Trigonal Cs4TlIn3I8 from first principles

Cs4TlIn3I8 was modelled from CsTlBr2 (P-3m1; itself a randomly generated crystal) by replacing Br by I, then replacing 75% of the Tl by In in an ordered pattern.

PBE: plane-wave DFT (VASP), gave the structure
HSE06@PBE: hybrid DFT (GPAW), at the PBE geometry
PET-OMAD-S: machine-learned potential, relaxed for itself

Computing times, on virtual CPUs of a shared server
Method | k-points | One run
PBE (VASP) | 3×3×3 | not given
HSE06@PBE (GPAW) | 2×2×2 | 2.2 min on 8 CPUs
PET-OMAD-S | n/a | under 1 s on 1 CPU
One run is the wall time to compute the 16-atom cell from scratch, at fixed geometry with those k-points, plus any analysis of its bands, orbitals and charges, which differs between methods.

Spin-orbit coupling is left out of the properties listed below, though the crystal holds I and Tl. The formation energy's elemental references include the I2 molecule.

Band gap (eV): PBE gives 2.42, HSE06@PBE gives 3.06
Formation energy (eV/atom): PBE gives −1.114, PET-OMAD-S gives −1.084
Volume per atom (Å³): PBE gives 52.00, PET-OMAD-S gives 46.88
Bulk modulus (GPa): PET-OMAD-S gives 13
Harmonic-mean electron mass (m_e): PBE gives 0.406
Harmonic-mean hole mass (m_e): PBE gives 1.55

In PBE the gap is indirect; the valence edge is mainly I p and In s.

At 0 K, local-orbital PBE in the program SIESTA finds no imaginary vibration at the zone centre, though PET-OMAD-S finds a vibration that is very soft or unstable.

data_Cs4TlIn3I8
_symmetry_space_group_name_H-M 'P-3m1'
_symmetry_Int_Tables_number 164
_cell_length_a 10.354
_cell_length_b 10.354
_cell_length_c 8.962
_cell_angle_alpha 90
_cell_angle_beta 90
_cell_angle_gamma 120
loop_
_atom_site_label
_atom_site_fract_x
_atom_site_fract_y
_atom_site_fract_z
I1 0.3333 0.6667 0.2775
I2 0.3345 0.1672 0.2763
Cs1 0 0.5 0
Cs2 0 0 0
In1 0 0.5 0.5
Tl1 0 0 0.5